Relaxed structures: R-3c Ga2O3(0001) on P-3c1 Mg4Nb2O9(0001)

1 cell of Ga2O3(0001) on 1 of Mg4Nb2O9(0001), with [11-20] along [11-20]; the film is strained by +3.1% and +3.1% in the plane and −2.0% along its normal. The learned potential PET-MAD placed the film on the substrate, for up to three pairs of terminations. DFT then relaxed up to 6 Å on each side of the interface, with the rest of the substrate held and the rest of the film rigid, and the same atoms of each slab alone.

The interface (16 Ga, 12 Mg, 6 Nb and 51 O atoms), relaxed in r2SCAN+rVV10:
85
Lattice="5.1378 0 0 -2.5689 4.4495 0 0 0 50.4" pbc="T T F"
Mg -0.002 2.964 6.906
O 1.679 0.129 7.254
O 4.184 1.386 7.251
O 1.841 2.925 7.255
Nb 2.567 4.447 8.069
Mg 2.568 1.481 8.64
O 0.744 1.305 9.567
O -1.814 3.15 9.57
O 1.064 4.442 9.568
Mg -0.001 2.966 10.434
Nb 0 0 11.077
O -0.747 1.55 11.889
O 1.6 3.028 11.889
O -0.853 4.321 11.889
Mg 2.569 1.483 12.837
Mg 0 2.966 13.293
O 3.422 0.128 14.242
O 0.969 1.422 14.242
O 3.316 2.9 14.242
Nb 0 0 15.041
Mg 2.569 1.483 15.733
O 1.491 0 16.55
O -0.746 1.291 16.55
O 1.823 3.158 16.55
Mg 0 2.966 17.367
Nb 0 0 18.059
O 0.747 1.55 18.858
O -1.6 3.028 18.858
O 0.853 4.321 18.858
Mg 2.569 1.483 19.807
Mg 0 2.966 20.263
O 1.716 0.128 21.211
O 4.169 1.422 21.211
O 1.822 2.9 21.211
Nb 0 0 22.014
Mg 2.569 1.484 22.699
O 3.649 0.007 23.524
O 0.749 1.287 23.524
O 3.308 3.158 23.524
Mg 0 2.967 24.349
Nb -0.001 0.001 25.034
O -0.716 1.572 25.825
O 1.565 3.046 25.824
O -0.852 4.284 25.825
Mg 2.568 1.485 26.726
Ga -0.001 2.969 27.385
O 3.359 0.104 28.093
O 0.976 1.49 28.093
O 3.369 2.86 28.094
Ga -0.001 0.002 28.888
Ga 2.568 1.485 29.485
O 1.558 0.011 30.28
O 4.349 1.349 30.279
O 1.796 3.096 30.281
Ga -0.001 2.969 31.046
Ga -0.002 0.003 31.693
O 0.777 1.622 32.46
O -1.556 2.969 32.459
O 0.776 4.316 32.459
Ga 2.568 1.486 33.238
Ga 0 2.967 33.857
O 1.788 0.135 34.642
O 4.125 1.484 34.647
O 1.791 2.837 34.643
Ga 0 0.002 35.429
Ga 2.566 1.484 36.05
O 3.581 0.003 36.836
O 0.773 1.352 36.835
O -1.791 3.101 36.834
Ga -0.001 2.969 37.624
Ga 0 0.001 38.243
O -0.781 1.618 39.028
O 1.556 2.968 39.033
O -0.778 4.32 39.029
Ga 2.569 1.486 39.829
Ga -0.001 2.968 40.403
O 3.361 0.11 41.241
O 0.983 1.485 41.241
O 3.362 2.858 41.241
Ga 5.136 0.001 42.222
Ga 2.567 1.483 42.593
O 1.62 0.039 43.419
O 4.292 1.387 43.417
O 1.792 3.027 43.419
Ga 0 2.967 43.489

The strained slab of R-3c Ga2O3(0001) alone (16 Ga and 24 O atoms), relaxed in r2SCAN+rVV10:
40
Lattice="5.1378 0 0 -2.5689 4.4495 0 0 0 28.8" pbc="T T F"
O 3.413 0.103 6.732
O 0.947 1.447 6.731
O 3.345 2.911 6.732
Ga -0.001 2.97 6.709
Ga -0.001 0.004 7.549
Ga 2.568 1.487 7.92
O 1.587 0.001 8.903
O -0.792 1.381 8.903
O 1.77 3.079 8.903
Ga -0.002 2.97 9.752
Ga -0.002 0.004 10.311
O 0.771 1.615 11.116
O -1.561 2.978 11.115
O 0.785 4.317 11.115
Ga 2.567 1.487 11.895
Ga -0.001 2.968 12.514
O 1.788 0.136 13.3
O 4.124 1.486 13.304
O 1.79 2.838 13.3
Ga -0.001 0.003 14.087
Ga 2.565 1.485 14.707
O 3.581 0.004 15.493
O 0.772 1.353 15.492
O -1.791 3.103 15.491
Ga -0.002 2.97 16.281
Ga -0.001 0.002 16.9
O -0.781 1.619 17.686
O 1.555 2.969 17.69
O -0.778 4.321 17.686
Ga 2.568 1.487 18.487
Ga -0.002 2.969 19.06
O 3.36 0.112 19.898
O 0.982 1.486 19.898
O 3.361 2.859 19.898
Ga 5.136 0.003 20.879
Ga 2.567 1.484 21.25
O 1.619 0.041 22.076
O 4.291 1.388 22.074
Ga -0.001 2.969 22.146
O 1.791 3.028 22.076
